Computed properties of Al4SiS4 (Cc)

Al4SiS4 was built from In4SiS4 (Cc; itself a constructed crystal) by replacing In by Al.

Structure relaxed by r2SCAN in the program VASP. Relaxed separately: PBEsol (VASP).

Computing times, on virtual CPUs of a shared Intel Xeon server
Method | k-points | One run
r2SCAN (VASP) | 4×4×5 | not given
r2SCAN (GPAW) | 4×4×5 | 5.7 min on 6 CPUs
PBEsol (VASP) | 4×4×5 | not given
HSE06 (VASP) | 2×2×3 | not given
One run is the wall time to compute the 18-atom cell from scratch, at fixed geometry with those k-points, plus any analysis of its bands, orbitals and charges, which differs between methods.

An atom moved by 2.2 Å as the cell relaxed, so its bonds may not be those that it was built with. A machine-learned potential finds that this structure, once disturbed, distorts and gains at least 38 meV per atom. The formation energy's elemental references include the S8 molecule.

data_Al4SiS4
_symmetry_space_group_name_H-M 'Cc'
_symmetry_Int_Tables_number 9
_cell_length_a 12.23
_cell_length_b 10.614
_cell_length_c 6.518
_cell_angle_alpha 90
_cell_angle_beta 116.63
_cell_angle_gamma 90
loop_
_atom_site_label
_atom_site_fract_x
_atom_site_fract_y
_atom_site_fract_z
Si1 0.1341 0.2386 0.5256
S1 0.3338 0.2388 0.7247
S2 0.0939 0.062 0.3717
S3 0.0781 0.7209 0.2814
S4 0.1039 0.3904 0.2891
Al1 0.3865 0.55 0.1347
Al2 0.3884 0.0775 0.5308
Al3 0.3725 0.1567 0.1293
Al4 0.2609 0.3558 0.1693

Si has 4 S at 2.08 to 2.19 Å.

Property | r2SCAN | PBEsol
Formation energy (eV/atom) | −0.424 | −0.371
Volume per atom (Å³) | 21.01 | 20.02

It has no band gap in r2SCAN. The machine-learned potential PET-OMat-S has no result, as it relaxes the crystal to another structure.